Relaxed point defects in GaB4As5 (I-4m2)

Each is one defect in a periodic cell, named by the atoms that it adds and removes. Nearby atoms may have rearranged, and its site needn't be the most stable one. Unless it was free, the lattice is the bulk crystal's, which may come from another functional.

One interstitial H atom (As45B36Ga9H, charge +1), loosely relaxed in r2SCAN+rVV10:
91
Lattice="10.4294 0 0 0 10.4294 0 5.2147 5.2147 12.5623" pbc="T T T"
Ga 6.957 3.478 0.02
Ga 10.408 6.948 0.012
Ga 6.934 6.951 0.006
Ga 6.957 10.419 0.02
As 0.547 1.731 1.23
As 3.55 1.744 1.58
As 6.906 1.734 1.606
As 3.46 5.22 1.588
As 6.933 5.217 1.594
As 10.396 5.203 1.622
As 3.459 8.691 1.588
As 6.933 8.682 1.598
As 10.399 8.694 1.619
H 9.502 1.724 2.145
B 1.727 5.219 2.748
B 1.727 8.693 2.75
B 1.845 1.744 2.772
B 5.224 1.737 2.776
B 5.197 5.217 2.753
B 8.655 5.216 2.764
B 5.196 8.691 2.755
B 8.659 8.691 2.764
B 8.491 1.738 2.882
As 1.731 3.488 3.929
As 5.198 3.482 3.94
As 1.726 6.955 3.934
As 5.201 6.955 3.935
As 8.674 6.955 3.943
As 1.735 10.424 3.928
As 5.201 10.425 3.943
As 8.653 3.489 3.964
As 8.66 10.419 3.963
B 3.461 3.482 5.112
B 6.923 3.487 5.134
B 10.419 3.47 5.101
B 3.464 6.955 5.109
B 6.936 6.955 5.117
B 10.419 6.954 5.107
B 3.463 10.429 5.113
B 6.929 10.423 5.133
B 10.423 10.437 5.103
As 3.466 5.219 6.286
As 6.935 5.223 6.296
As 10.421 5.215 6.279
As 3.466 8.692 6.286
As 6.939 8.688 6.297
As 10.422 8.693 6.279
As 3.466 12.171 6.284
As 6.94 12.17 6.295
As 10.429 12.17 6.281
B 8.694 12.17 7.449
B 5.197 5.218 7.467
B 8.685 5.212 7.457
B 12.159 5.217 7.459
B 5.2 8.695 7.464
B 8.686 8.696 7.458
B 12.159 8.696 7.46
B 5.198 12.171 7.463
B 12.164 12.172 7.462
As 5.205 6.956 8.635
As 8.692 6.955 8.628
As 12.158 6.956 8.631
As 5.207 10.436 8.634
As 8.698 10.441 8.621
As 12.163 10.434 8.636
As 5.206 13.908 8.635
As 8.696 13.9 8.623
As 12.162 13.909 8.636
B 6.945 6.957 9.803
B 10.428 6.957 9.819
B 13.901 6.96 9.814
B 10.428 10.439 9.815
B 13.901 10.436 9.822
B 6.961 10.451 9.786
B 6.959 13.89 9.788
B 10.427 13.907 9.816
B 13.899 13.91 9.821
As 6.994 5.19 10.924
As 6.998 8.723 10.923
As 10.445 5.217 10.973
As 13.895 5.226 10.974
As 10.448 8.697 10.972
As 13.902 8.686 10.978
As 6.941 12.17 10.976
As 10.419 12.171 10.981
As 13.889 12.171 10.985
Ga 5.256 8.794 12.489
Ga 5.246 15.533 12.486
Ga 8.709 8.713 12.552
Ga 8.679 12.17 12.559
Ga 8.706 15.632 12.555

One interstitial H atom (As45B36Ga9H, charge -1), relaxed in r2SCAN+rVV10:
91
Lattice="10.4294 0 0 0 10.4294 0 5.2147 5.2147 12.5623" pbc="T T T"
Ga 3.474 3.457 0.004
Ga 0.011 6.943 0.02
Ga 3.475 6.941 0.005
Ga 6.938 6.942 0.022
Ga 3.473 10.413 0.015
Ga 6.948 10.384 0.019
Ga 10.432 10.39 0.02
H 8.692 3.338 1.418
As 6.867 1.719 1.544
As 10.521 1.721 1.549
As 3.479 1.715 1.602
As 3.476 5.201 1.588
As 6.945 5.208 1.607
As 10.439 5.211 1.609
As 3.478 8.673 1.597
As 6.968 8.669 1.622
As 10.42 8.669 1.62
B 8.695 2.409 2.196
B 1.755 1.704 2.772
B 5.204 1.703 2.768
B 1.746 5.208 2.759
B 5.209 5.207 2.757
B 8.693 5.291 2.79
B 1.741 8.675 2.763
B 5.215 8.674 2.762
B 8.695 8.69 2.815
As 1.744 3.459 3.931
As 5.212 3.459 3.929
As 8.694 3.54 3.902
As 1.743 6.939 3.946
As 5.213 6.939 3.945
As 8.694 10.432 3.937
As 8.693 6.977 3.954
As 1.735 10.401 3.96
As 5.222 10.401 3.958
B 3.477 3.457 5.112
B 6.956 3.452 5.09
B 10.428 3.45 5.093
B 3.477 6.937 5.124
B 6.95 6.939 5.125
B 10.433 6.939 5.127
B 3.478 10.399 5.125
B 6.971 10.375 5.127
B 10.413 10.373 5.128
As 3.477 5.195 6.293
As 6.951 5.19 6.284
As 10.431 5.19 6.285
As 3.478 8.669 6.312
As 6.94 8.667 6.313
As 10.444 8.667 6.314
As 3.477 12.149 6.29
As 6.954 12.14 6.27
As 10.428 12.139 6.271
B 8.69 12.161 7.443
B 5.212 5.194 7.472
B 8.69 5.195 7.459
B 12.168 5.195 7.472
B 5.21 8.662 7.491
B 8.691 8.671 7.471
B 12.174 8.662 7.493
B 5.217 12.153 7.463
B 12.164 12.153 7.463
As 8.69 6.931 8.64
As 5.212 10.416 8.648
As 8.689 10.434 8.617
As 12.168 10.416 8.648
As 5.213 13.887 8.648
As 8.69 13.89 8.632
As 12.168 13.888 8.648
As 5.208 6.93 8.66
As 12.173 6.93 8.662
B 6.954 6.939 9.824
B 10.423 6.937 9.823
B 6.965 10.433 9.801
B 10.412 10.435 9.799
B 13.903 10.409 9.841
B 6.957 13.897 9.82
B 10.421 13.896 9.819
B 13.905 13.885 9.837
B 13.903 6.933 9.851
As 6.971 8.703 10.949
As 10.402 8.704 10.944
As 6.952 5.199 10.989
As 10.425 5.197 10.99
As 13.905 5.192 11.006
As 13.901 8.671 11.021
As 13.904 12.148 11.008
As 6.955 12.161 10.98
As 10.426 12.161 10.98
Ga 5.278 8.689 12.556
Ga 12.091 8.686 12.553

One interstitial H atom (As45B36Ga9H, atomic moments summing to 0.7 μB), relaxed in r2SCAN+rVV10:
91
Lattice="10.4294 0 0 0 10.4294 0 5.2147 5.2147 12.5623" pbc="T T T"
Ga 0.065 3.461 -0.001
Ga 3.471 3.458 0.008
Ga 0.009 6.93 0.011
Ga 3.475 6.938 0.006
Ga 6.94 6.928 0.01
Ga 3.473 10.415 0.015
Ga 6.95 10.383 0.005
Ga 10.43 10.39 0.006
H 8.69 3.34 1.435
As 3.479 1.717 1.605
As 6.874 1.692 1.575
As 10.513 1.698 1.572
As 3.476 5.2 1.593
As 6.945 5.195 1.614
As 10.438 5.201 1.615
As 3.477 8.672 1.598
As 6.958 8.654 1.613
As 10.425 8.659 1.611
B 8.697 2.411 2.209
B 1.76 1.711 2.776
B 5.2 1.707 2.776
B 1.747 5.211 2.761
B 5.211 5.206 2.759
B 8.694 5.293 2.784
B 1.743 8.677 2.762
B 5.215 8.674 2.763
B 8.694 8.683 2.78
As 1.745 3.462 3.937
As 5.209 3.459 3.936
As 8.693 3.537 3.918
As 1.744 6.941 3.947
As 5.21 6.937 3.947
As 8.69 6.973 3.958
As 1.743 10.403 3.957
As 5.212 10.4 3.959
As 8.692 10.382 3.955
B 3.478 3.46 5.118
B 6.952 3.459 5.096
B 10.433 3.46 5.098
B 3.478 6.941 5.127
B 6.949 6.945 5.122
B 10.435 6.947 5.122
B 3.478 10.401 5.13
B 6.961 10.393 5.123
B 10.427 10.397 5.122
As 3.477 5.197 6.294
As 6.951 5.193 6.286
As 10.43 5.195 6.287
As 3.476 8.671 6.312
As 6.945 8.668 6.309
As 10.435 8.671 6.306
As 3.476 12.15 6.293
As 6.954 12.146 6.277
As 10.429 12.148 6.277
B 8.693 12.163 7.445
B 5.214 5.201 7.471
B 8.691 5.2 7.458
B 12.17 5.201 7.47
B 5.212 8.673 7.486
B 8.691 8.678 7.469
B 12.172 8.673 7.486
B 5.217 12.155 7.464
B 12.168 12.154 7.465
As 8.689 6.932 8.638
As 5.212 10.417 8.65
As 8.69 10.433 8.62
As 12.169 10.415 8.649
As 5.214 13.89 8.644
As 8.69 13.891 8.63
As 12.167 13.89 8.643
As 5.211 6.935 8.654
As 12.166 6.935 8.652
B 6.956 6.944 9.821
B 10.423 6.938 9.821
B 13.902 6.942 9.838
B 6.967 10.437 9.803
B 10.416 10.432 9.803
B 13.905 10.407 9.843
B 6.959 13.9 9.817
B 10.425 13.897 9.817
B 13.906 13.889 9.83
As 6.968 8.702 10.948
As 10.4 8.695 10.946
As 6.953 5.202 10.983
As 10.423 5.196 10.984
As 13.902 5.197 10.99
As 13.899 8.663 11.022
As 13.904 12.147 10.999
As 6.954 12.163 10.977
As 10.424 12.159 10.976
Ga 12.093 8.668 12.557
